Relaxed structures from a DFT study of anatase TiO2 with 2 Si for Ti in 8 formula units; one quasi-random cell, stress-free

They can include metastable forms, forms that only their symmetry keeps from distorting, and reference structures, such as a clean host or a free molecule. Many lattices were held, and may come from another functional. Learned potentials proposed many of the starting structures, and made any amorphous part.

A crystal, started in the anatase structure (Ti3SiO8), relaxed in PBEsol with the lattice free:
{"group": "C2/m", "cell": {"a": 7.395, "b": 7.396, "c": 9.338, "beta": 90.11}, "sites": [["O", "4i", 0.1172, 0.5, 0.9237], ["O", "4i", 0.121, 0.5, 0.3088], ["O", "4i", 0.1282, 0, 0.3246], ["O", "4i", 0.1363, 0, 0.912], ["O", "8j", 0.1232, 0.2596, 0.1529], ["O", "8j", 0.1252, 0.251, 0.5827], ["Si", "4i", 0.1207, 0.5, 0.1161], ["Ti", "4i", 0.124, 0, 0.1187], ["Ti", "8j", 0.1246, 0.2522, 0.3672]]}

A crystal, started in the anatase structure (Ti3SiO8), relaxed in r2SCAN+rVV10 with the lattice free:
{"group": "C2/m", "cell": {"a": 7.394, "b": 7.394, "c": 9.302, "beta": 90.15}, "sites": [["O", "4i", 0.1164, 0.5, 0.9233], ["O", "4i", 0.1202, 0.5, 0.3087], ["O", "4i", 0.1286, 0, 0.3248], ["O", "4i", 0.137, 0, 0.9111], ["O", "8j", 0.1233, 0.2602, 0.1516], ["O", "8j", 0.1252, 0.2504, 0.5834], ["Si", "4i", 0.1209, 0.5, 0.116], ["Ti", "4i", 0.1253, 0, 0.1181], ["Ti", "8j", 0.1245, 0.2524, 0.3668]]}

A crystal, started in the anatase structure (Ti3SiO8), relaxed in LDA with the lattice free:
{"group": "C2/m", "cell": {"a": 7.341, "b": 7.339, "c": 9.263, "beta": 90.08}, "sites": [["O", "4i", 0.1173, 0.5, 0.9232], ["O", "4i", 0.121, 0.5, 0.3094], ["O", "4i", 0.1284, 0, 0.325], ["O", "4i", 0.1363, 0, 0.9115], ["O", "8j", 0.1232, 0.2596, 0.1526], ["O", "8j", 0.1251, 0.251, 0.5828], ["Si", "4i", 0.1208, 0.5, 0.1161], ["Ti", "4i", 0.1239, 0, 0.1189], ["Ti", "8j", 0.1248, 0.2522, 0.3674]]}
